Relaxed point defects in TiSi (Pnma)

Each is one defect in a periodic cell, named by the atoms that it adds and removes. Nearby atoms may have rearranged, and its site needn't be the most stable one. Unless it was free, the lattice is the bulk crystal's, which may come from another functional.

Sn in place of one Si atom (Si31SnTi32), relaxed in r2SCAN:
64
Lattice="0 0 9.9795 6.5083 -7.2619 -4.9897 6.5083 7.2619 4.9897" pbc="T T T"
Ti 8.707 -4.436 -1.871
Si 6.801 -2.707 -1.774
Sn 6.849 -6.352 -1.659
Si 3.509 -2.7 -0.724
Si 10.079 -2.697 -0.708
Ti 5.308 -4.436 -0.61
Ti 7.662 -2.717 0.639
Ti 7.652 0.91 0.635
Si 2.966 -0.9 0.714
Si 9.475 -0.903 0.726
Si 6.224 -4.533 1.772
Si 6.226 -0.905 1.769
Ti 10.885 0.91 1.834
Ti 4.395 -2.721 1.851
Ti 4.399 0.91 1.852
Ti 8.613 -4.546 3.13
Ti 2.198 -1.006 3.119
Ti 8.62 -0.9 3.138
Ti 8.62 2.72 3.138
Si 6.781 -6.352 3.229
Si 6.795 -2.719 3.215
Si 6.794 0.91 3.214
Si 6.795 4.539 3.215
Ti 5.361 -4.541 4.334
Si 3.57 -2.745 4.281
Si 10.017 -2.742 4.267
Ti 5.371 -0.902 4.349
Si 3.543 0.91 4.268
Si 10.07 0.91 4.266
Ti 5.372 2.722 4.349
Ti 11.816 -1.006 4.38
Ti 7.657 -2.706 5.627
Ti 7.656 0.91 5.627
Ti 7.656 4.526 5.627
Si 2.994 -0.92 5.706
Si 9.473 -0.903 5.711
Si 2.994 2.74 5.706
Si 9.473 2.723 5.71
Ti 1.238 0.91 5.79
Si 6.202 -4.48 6.71
Si 6.203 6.299 6.71
Si 6.224 -0.9 6.761
Ti 4.405 0.91 6.846
Ti 10.907 0.91 6.848
Si 6.224 2.719 6.761
Ti 4.393 -2.712 6.858
Ti 4.393 4.531 6.858
Ti 2.105 -0.897 8.12
Ti 8.624 -0.899 8.125
Ti 8.624 2.719 8.125
Si 6.796 0.91 8.205
Si 6.801 4.527 8.206
Ti 5.359 -0.9 9.335
Ti 11.87 -0.901 9.324
Si 3.54 0.91 9.254
Si 10.047 0.91 9.259
Ti 5.359 2.721 9.335
Ti 1.143 0.91 10.583
Ti 7.662 4.537 10.618
Si 2.966 2.719 10.693
Si 9.475 2.722 10.705
Si 6.226 2.725 11.749
Ti 4.395 4.54 11.831
Si 6.224 6.353 11.752
